Relaxed surfaces of Bi8IrRhIn2Ta4O28 (P1)

Miller indices refer to the conventional cell with roughly a = 7.6 Å, b = 7.6 Å, c = 10.7 Å, alpha = 90.2°, beta = 90.5°, gamma = 90.2°. A slab's termination, or an adsorbate's site, needn't be the most stable one. Unless it was free, the lattice is the bulk crystal's, which may come from another functional.

A (010) slab (16 Bi, 4 In, 2 Ir, 56 O, 2 Rh and 8 Ta atoms), relaxed in r2SCAN with the first 35 atoms held:
88
Lattice="7.5523 0 0 0.0195 10.6901 0 0 0 28.9956" pbc="T T F"
Rh 5.664 2.756 11.566
Ir 1.889 2.713 11.661
O 3.768 3.597 11.717
O 3.751 10.218 11.669
O 0.249 9.412 11.934
Bi 2.053 8.243 12.061
O 5.203 1.479 13.042
O 6.05 4.155 13.013
O 1.413 3.996 13.19
Bi 4.069 5.144 13.227
O 2.321 1.52 13.314
Ta 7.539 5.459 13.439
Ta 3.859 0.257 13.527
O 1.397 6.832 13.693
Bi 7.341 10.623 13.747
O 2.555 9.394 13.827
O 6.109 6.633 13.868
O 5.357 9.665 13.923
Bi 1.824 2.876 15.072
O 3.689 4.074 15.154
O 0.043 9.068 15.253
O 0.1 4.732 15.364
In 5.697 8.108 15.37
O 3.853 0.785 15.475
In 1.91 8.128 15.467
O 3.821 7.182 15.591
O 7.463 1.503 15.707
Bi 5.602 2.677 15.823
O 1.58 6.559 16.904
O 6.317 6.826 17.018
O 2.326 9.587 16.989
Bi 3.585 5.641 17.084
O 5.179 9.392 17.153
Ta 0.102 5.282 17.301
Ta 3.748 0.074 17.386
O 7.564 8.483 7.114
O 3.806 7.313 7.695
O 7.343 4.509 7.826
In 1.826 8.089 7.914
In 5.748 8.056 7.866
O 3.726 0.918 8.029
Bi 2.104 2.488 8.131
Bi 5.753 2.751 8.13
O 3.775 3.984 8.061
O 0.046 1.534 8.267
O 1.547 6.407 9.111
O 2.37 9.48 9.337
Bi 3.648 5.618 9.387
O 6.201 6.67 9.39
O 5.271 9.414 9.421
Ta 0.049 5.148 9.53
Ta 3.811 10.684 9.716
Bi 7.507 0.354 10.029
O 6.077 3.932 9.993
O 2.294 1.436 10.13
O 5.362 1.384 10.077
O 1.474 3.905 10.057
Bi 5.946 7.768 11.341
O 7.513 5.99 11.53
O 4.074 6.85 11.541
O 0.007 1.877 11.558
O 6.061 4.106 17.493
O 5.197 1.53 17.638
Bi 0.303 0.368 17.67
O 1.327 4.009 17.88
O 2.312 1.334 17.973
Bi 5.748 7.952 18.887
Rh 5.697 2.849 19.137
O 0.038 6.237 19.097
O 3.981 6.698 19.098
O 3.825 3.738 19.226
O 0.058 1.927 19.261
O 3.937 10.147 19.312
Ir 1.953 2.823 19.358
O 0.058 9.77 19.978
Bi 1.769 8.416 20.206
O 5.358 1.537 20.508
O 6.066 4.159 20.64
O 1.326 4.27 20.601
Bi 4.168 5.231 20.833
Ta 7.547 5.572 20.84
O 2.61 1.666 20.936
Ta 3.826 0.261 21.036
O 5.867 6.608 21.115
Bi 7.106 0.686 21.366
O 1.083 6.954 21.583
O 2.612 9.602 21.661
O 5.316 10.445 22.158

A (010) slab (16 Bi, 4 In, 2 Ir, 56 O, 2 Rh and 8 Ta atoms), relaxed in r2SCAN with the first 33 atoms held:
88
Lattice="7.5523 0 0 0.0195 10.6901 0 0 0 29.0636" pbc="T T F"
Ta 3.859 0.257 11.695
O 1.397 6.832 11.862
Bi 7.341 10.623 11.915
O 6.109 6.633 12.037
O 2.555 9.394 11.996
O 5.357 9.665 12.091
Bi 1.824 2.876 13.241
O 3.689 4.074 13.322
O 0.043 9.068 13.422
O 0.1 4.732 13.532
In 5.697 8.108 13.539
O 3.853 0.785 13.644
In 1.91 8.128 13.635
O 3.821 7.182 13.759
O 7.463 1.503 13.875
Bi 5.602 2.677 13.991
O 1.58 6.559 15.072
O 6.317 6.826 15.187
O 2.326 9.587 15.157
Bi 3.585 5.641 15.253
O 5.179 9.392 15.322
Ta 0.102 5.282 15.469
Ta 3.748 0.074 15.554
O 6.094 4.04 15.714
Bi 0.278 0.378 15.783
O 5.178 1.527 15.837
O 2.265 1.386 15.982
O 1.404 4.029 15.973
Bi 5.841 7.992 16.952
O 4.029 6.856 17.083
O 0.021 1.923 17.311
O 7.559 6.015 17.338
Rh 5.678 2.815 17.356
O 1.501 5.808 6.833
O 6.36 6.639 7.322
O 4.762 9.346 7.352
Bi 3.317 4.905 7.602
Ta 0.04 5.298 7.977
O 2.043 9.624 8.031
O 6.381 3.897 8.105
Ta 3.732 0.043 8.175
Bi 0.329 0.331 8.182
O 2.258 1.44 8.228
O 5.1 1.286 8.425
O 1.591 4.024 8.483
Bi 5.484 7.862 8.728
O 3.78 6.54 8.955
Rh 5.735 2.725 9.674
O 0.151 6.108 9.693
O 0.081 1.8 9.79
O 3.817 3.619 9.763
Ir 1.941 2.696 9.857
O 0.148 9.56 9.93
O 3.827 10.023 9.901
Bi 1.955 8.338 10.061
O 6.102 4.218 11.054
O 5.134 1.516 11.163
O 1.436 3.984 11.373
Bi 4.135 5.159 11.36
O 2.283 1.452 11.518
Ta 0.035 5.513 11.632
Ir 1.919 2.772 17.449
O 3.791 3.648 17.497
O 3.734 10.231 17.456
O 0.264 9.614 17.681
Bi 2.067 8.403 17.774
O 5.312 1.399 18.721
O 6.081 4.235 18.785
O 1.444 4.036 18.948
O 2.375 1.587 19.043
Bi 4.099 5.09 19.098
Ta 7.538 5.556 19.277
Ta 3.787 0.318 19.375
Bi 7.17 0.362 19.356
O 1.397 6.982 19.406
O 6.05 6.655 19.735
O 2.559 9.487 19.654
O 5.435 9.745 19.69
O 3.906 3.788 20.847
Bi 1.489 3.122 20.913
O 6.961 2.115 20.964
O 0.435 4.967 21.07
In 5.649 8.202 21.102
O 4.004 0.903 21.208
In 1.902 8.103 21.176
O 0.023 8.727 21.625
O 3.791 7.712 21.791
Bi 5.144 2.505 21.929

A (01-1) slab (16 Bi, 4 In, 2 Ir, 56 O, 2 Rh and 8 Ta atoms), relaxed in r2SCAN with the first 35 atoms held:
88
Lattice="7.5523 0 0 0.0059 13.0814 0 0 0 27.2166" pbc="T T F"
O 5.33 9.742 11.4
Ta 0.075 4.212 11.591
Bi 3.558 4.63 11.624
Ir 1.875 1.017 11.74
Rh 5.65 1.108 11.688
In 5.67 7.634 11.67
In 1.883 7.594 11.759
Bi 7.313 10.624 11.815
Ta 3.851 11.015 11.825
O 1.553 5.481 12.013
O 0.016 8.482 12.133
O 5.195 12.291 12.144
O 3.755 1.703 12.3
O 6.29 5.632 12.261
O 2.313 12.166 12.388
O 7.532 3.72 13.538
O 1.4 1.169 13.731
O 6.037 1.401 13.679
O 3.845 10.309 13.716
O 4.002 4.551 13.821
O 2.299 7.893 13.847
O 5.152 7.639 13.866
O 7.455 10.758 14.323
Bi 4.055 2.08 14.429
Bi 5.814 5.551 14.376
Bi 1.816 12.243 14.608
Ta 7.525 2.213 14.786
Ta 3.74 8.619 14.855
Bi 5.594 11.644 15.101
Bi 0.27 8.732 15.218
Bi 2.039 5.278 15.288
O 3.676 0.088 15.372
O 6.095 2.917 15.819
O 1.383 3.181 15.792
O 0.235 6.303 15.866
O 6.411 6.436 7.278
O 1.477 5.207 7.653
O 2.302 12.228 7.659
O 3.745 1.774 7.775
O 5.186 12.022 7.788
Bi 6.026 10.123 7.93
O 0.197 2.107 8.19
Ta 0.262 6.292 8.528
Bi 4.523 6.652 8.51
O 4.294 9.084 8.51
Ta 3.682 13.043 8.536
Bi 2.025 3.12 8.633
Bi 5.625 2.9 8.8
Bi 0.173 0.09 9.01
Bi 2.301 9.852 9.001
O 1.414 7.663 9.197
O 4.181 4.578 9.322
O 7.343 10.585 9.54
O 2.225 0.834 9.745
O 5.325 0.908 9.695
O 6.187 7.151 9.689
O 7.531 4.836 9.762
O 3.58 11.581 9.96
O 6.131 3.017 11.071
O 2.476 9.575 11.135
O 0.005 0.393 11.156
O 1.487 2.949 11.181
O 3.764 6.8 11.164
O 0.115 0.489 15.806
O 5.211 9.548 15.923
O 3.876 6.951 15.977
O 2.314 9.305 16.012
O 6.137 11.695 17.167
O 1.749 11.756 17.217
O 0.121 9.156 17.323
O 2.596 5.173 17.412
O 3.844 2.398 17.793
Ta 3.888 6.723 17.846
Rh 5.714 9.824 17.801
Ir 2.101 9.856 17.846
Bi 3.512 13.074 17.827
In 1.905 3.085 17.876
In 5.791 3.086 17.915
Ta 0.038 12.851 18.023
O 5.324 5.268 18.137
Bi 7.321 6.213 18.101
O 5.395 7.835 18.18
O 3.881 10.578 18.239
O 1.636 1.02 18.274
O 0.118 4.05 18.368
O 2.589 7.878 18.439
O 6.42 1.187 18.46
O 0.067 11.788 19.432

A (011) slab (16 Bi, 4 In, 2 Ir, 56 O, 2 Rh and 8 Ta atoms), relaxed in r2SCAN with the first 37 atoms held:
88
Lattice="7.5523 0 0 0.0331 13.1774 0 0 0 26.08" pbc="T T F"
O 0.229 4.656 10.727
Bi 3.552 0.101 10.926
Bi 1.824 9.86 10.884
Bi 5.808 3.003 10.952
Ta 3.859 6.829 11.138
Ta 0.102 13.111 11.31
Bi 2.034 3.776 11.507
Bi 7.321 6.692 11.506
Bi 5.602 10.131 11.612
O 3.996 2.152 11.716
O 5.338 6.013 12.204
O 7.463 9.107 12.196
O 6.094 12.24 12.228
O 2.536 5.736 12.282
O 7.526 1.613 12.41
O 3.853 8.387 12.422
O 1.404 12.381 12.446
O 0.024 6.295 13.634
O 1.377 3.569 13.654
O 5.178 10.261 13.783
O 6.089 3.508 13.912
O 3.782 12.964 13.913
O 2.265 10.23 13.982
Ta 7.52 2.302 14.242
Bi 4.049 1.922 14.251
In 5.677 5.58 14.284
Rh 5.678 12.191 14.277
In 1.891 5.652 14.352
Ta 3.748 8.913 14.392
Bi 0.278 9.293 14.403
Ir 1.903 12.211 14.38
O 6.031 0.992 14.648
O 2.306 7.723 14.749
O 7.574 11.437 14.756
O 1.394 0.965 14.885
O 3.802 4.952 15
O 5.159 7.659 14.996
O 4.949 5.643 7.411
O 1.22 12.147 7.533
O 7.49 1.959 7.623
O 5.99 12.214 7.748
O 7.452 6.934 7.823
Bi 3.937 10.442 7.838
O 2.334 3.191 7.92
Rh 5.535 7.589 7.904
O 3.546 8.357 7.897
O 2.12 5.678 7.958
O 5.997 9.645 7.988
In 1.742 1.031 8.087
Bi 0.383 4.384 8.139
In 5.684 1.083 8.172
Ta 7.419 11.066 8.242
Ta 3.785 4.558 8.294
Ir 1.589 7.592 8.339
O 3.709 0.56 8.68
O 5.079 3.148 8.755
O 1.087 9.536 8.757
O 3.626 10.861 9.905
O 5.232 7.434 10.014
O 3.734 5.078 10.087
O 7.487 11.499 10.084
O 1.519 0.67 10.18
O 6.19 0.978 10.229
O 2.363 7.799 10.235
O 0.245 2.92 16.049
O 6.408 5.573 16.244
O 3.627 9.515 16.248
O 5.303 11.875 16.171
O 2.36 12.043 16.233
O 1.573 5.371 16.442
O 3.913 2.055 16.457
O 0.376 9.251 16.642
Bi 3.515 4.717 17.132
Bi 1.45 1.455 17.215
Bi 5.96 7.409 17.262
Bi 7.076 11.461 17.337
Ta 0.033 4.568 17.609
Bi 2.19 8.437 17.553
Ta 3.751 11.38 17.552
O 6.947 0.59 17.723
O 4.007 6.739 17.706
O 6.033 3.597 18.098
Bi 5.143 1.606 18.222
O 1.422 3.435 18.331
O 5.385 10.678 18.349
O 3.628 12.993 18.416
O 2.538 10.282 18.532
O 7.393 6.125 18.596

A (11-2) slab (24 Bi, 6 In, 3 Ir, 84 O, 3 Rh and 12 Ta atoms), relaxed in r2SCAN with the first 44 atoms held:
132
Lattice="10.7208 0 0 0.0547 15.102 0 0 0 25.1812" pbc="T T F"
O 7.265 9.238 11.337
Bi 5.046 11.534 11.254
O 6.677 13.065 11.251
O 7.349 1.767 11.429
In 0.031 7.548 11.432
O 3.717 9.372 11.449
Ta 10.732 11.491 11.361
O 3.495 13.118 11.443
O 10.169 13.28 11.374
Ir 0.087 0.056 11.46
Bi 5.745 0.243 11.551
O 0.951 1.942 11.644
O 4.347 1.945 11.597
Ta 0.015 3.711 11.625
O 3.56 5.627 11.583
O 0.759 9.59 11.645
O 9.97 5.556 11.654
O 6.836 5.961 11.726
Bi 5.439 3.88 11.922
Bi 5.651 7.755 11.866
O 9.418 11.135 12.816
O 1.411 11.865 12.753
O 9.452 3.282 12.932
O 1.57 14.784 12.885
O 1.407 4.315 12.957
O 1.67 7.28 12.961
O 9.339 7.768 13.012
O 9.53 0.405 13.061
Bi 2.356 9.417 13.103
Bi 2.559 1.622 13.222
Bi 8.455 5.789 13.246
Rh 8.085 1.873 13.344
Ta 2.835 5.722 13.34
Bi 8.131 12.879 13.261
Ta 2.758 13.162 13.328
In 8.172 9.474 13.389
O 6.631 0.395 13.615
O 6.715 3.431 13.642
O 4.189 4.268 13.736
O 6.912 11.162 13.74
O 4.076 11.833 13.654
O 6.56 8.084 13.805
O 4.043 14.697 13.816
O 4.189 7.02 13.93
O 5.006 0.952 6.828
O 4.978 9.484 6.845
In 5.108 3.39 6.888
O 6.367 6.311 7.26
Bi 0.714 11.732 7.533
O 1.383 5.683 7.722
O 7.582 8.91 7.741
O 1.887 13.504 7.731
O 8.957 1.759 7.766
Ta 5.765 7.949 7.805
Ir 5.297 11.098 7.781
O 9.692 12.822 7.848
O 5.948 13.061 7.776
Bi 0.035 7.421 7.904
O 1.11 9.348 7.886
Bi 0.145 0.086 8.049
O 1.357 1.908 8.01
Bi 0.085 3.918 8.032
Ta 5.386 14.842 8.107
O 9.36 5.551 8.405
O 4.008 7.423 8.572
O 3.835 3.904 8.816
O 7.002 3.344 8.978
O 6.727 11.027 9.14
O 6.738 0.431 9.169
Bi 7.428 5.424 9.151
O 4.103 11.803 9.238
Bi 2.725 9.186 9.305
Bi 8.099 12.867 9.345
O 3.953 14.89 9.276
Ta 8.232 1.882 9.429
In 2.811 5.663 9.387
Bi 2.707 2.215 9.627
O 6.413 7.922 9.582
Ta 7.986 9.343 9.568
Rh 2.663 13.324 9.565
O 9.458 8.152 9.735
O 1.228 11.752 9.726
O 1.439 7.372 9.795
O 9.527 0.387 9.923
O 1.36 14.816 9.934
O 1.268 4.092 9.961
O 9.196 10.921 10.025
O 9.558 3.178 10.09
O 9.074 1.925 15.102
O 1.851 13.143 15.076
Ta 5.448 0.098 15.238
O 4.588 1.954 15.185
Ir 5.497 3.819 15.25
O 1.973 5.51 15.217
In 5.45 11.326 15.234
O 1.506 1.754 15.262
O 9.163 9.51 15.253
O 6.411 5.665 15.396
O 9.162 13.043 15.408
O 6.303 13.376 15.42
Ta 5.382 7.568 15.482
Bi 0.242 3.879 15.649
O 4.572 9.363 15.589
Bi 0.078 15.058 15.57
O 9.486 5.695 15.746
O 1.611 9.49 15.964
Bi 0.28 11.315 15.956
Bi 0.361 7.468 16.154
O 6.753 0.781 16.464
O 6.933 3.432 16.599
O 6.913 8.158 16.605
O 4.236 14.821 16.64
O 4.332 4.152 16.696
O 4.177 6.879 16.678
Ta 8.325 1.901 16.757
O 6.953 10.931 16.755
O 4.139 11.762 16.83
Bi 2.906 1.755 16.947
Rh 2.891 5.35 16.948
Ta 8.371 9.444 16.885
Bi 7.856 12.859 17.036
In 2.783 13.353 16.987
Bi 7.896 5.308 17.095
O 1.682 3.77 17.212
O 1.595 15.072 17.232
O 9.395 0.456 17.31
Bi 3.165 9.956 17.343
O 9.327 3.448 17.387
O 9.38 11.076 17.481
O 1.506 6.614 17.615
O 9.59 8.219 17.619
O 1.616 11.682 17.598
